Relaxed surfaces of ScNi2Ge (P63/mmc)

Miller indices refer to the conventional cell with roughly a = 4.0 Å, c = 8.2 Å. A slab's termination, or an adsorbate's site, needn't be the most stable one. Unless it was free, the lattice is the bulk crystal's, which may come from another functional.

A (11-20) slab (8 Ge, 16 Ni and 8 Sc atoms), relaxed in r2SCAN:
32
Lattice="6.9193 0 0 0 8.1703 0 0 0 20.8923" pbc="T T F"
Ge 0 0 7.445
Ge 0 4.085 7.445
Ni 4.65 0.753 7.527
Sc 2.224 2.043 7.529
Ni 4.65 3.333 7.527
Ni 2.269 4.838 7.527
Sc 4.695 6.128 7.529
Ni 2.269 7.418 7.527
Ge 3.46 0 9.415
Sc 5.781 2.043 9.431
Ge 3.46 4.085 9.415
Sc 1.138 6.128 9.431
Ni 1.15 0.669 9.462
Ni 1.15 3.416 9.462
Ni 5.769 4.754 9.462
Ni 5.769 7.501 9.462
Ni 4.61 0.669 11.43
Ni 4.61 3.416 11.43
Ni 2.31 4.754 11.43
Ni 2.31 7.501 11.43
Ge 0 0 11.477
Sc 2.322 2.043 11.461
Ge 0 4.085 11.477
Sc 4.598 6.128 11.461
Ge 3.46 0 13.447
Ni 1.191 0.753 13.365
Sc 5.684 2.043 13.364
Ni 1.191 3.333 13.365
Ge 3.46 4.085 13.447
Ni 5.729 4.838 13.365
Sc 1.235 6.128 13.364
Ni 5.729 7.418 13.365

A (11-20) slab with O added as an adsorbate (8 Ge, 16 Ni, 1 O and 8 Sc atoms), relaxed in r2SCAN with the first 16 atoms held:
33
Lattice="6.9193 0 0 0 8.1703 0 0 0 20.8923" pbc="T T F"
Ge 0 0 6.195
Ge 0 4.085 6.195
Ni 4.65 0.753 6.277
Sc 2.224 2.043 6.279
Ni 4.65 3.333 6.277
Ni 2.269 4.838 6.277
Sc 4.695 6.128 6.279
Ni 2.269 7.418 6.277
Ge 3.46 0 8.165
Ni 1.15 0.669 8.212
Sc 5.781 2.043 8.181
Ni 1.15 3.416 8.212
Ge 3.46 4.085 8.165
Ni 5.769 4.754 8.212
Sc 1.138 6.128 8.181
Ni 5.769 7.501 8.212
Ge 0.007 0.022 10.217
Ni 4.627 0.639 10.203
Sc 2.329 2.043 10.165
Ni 4.627 3.446 10.203
Ge 0.007 4.063 10.217
Ni 2.296 4.752 10.181
Sc 4.541 6.128 10.165
Ni 2.296 7.504 10.181
Ni 1.203 0.792 12.079
Sc 5.697 2.043 12.118
Ni 1.203 3.294 12.079
Ge 3.444 0.064 12.184
Ge 3.444 4.022 12.184
Ni 5.704 4.777 12.165
Ni 5.704 7.478 12.165
Sc 1.34 6.128 12.26
O 6.528 6.128 13.107
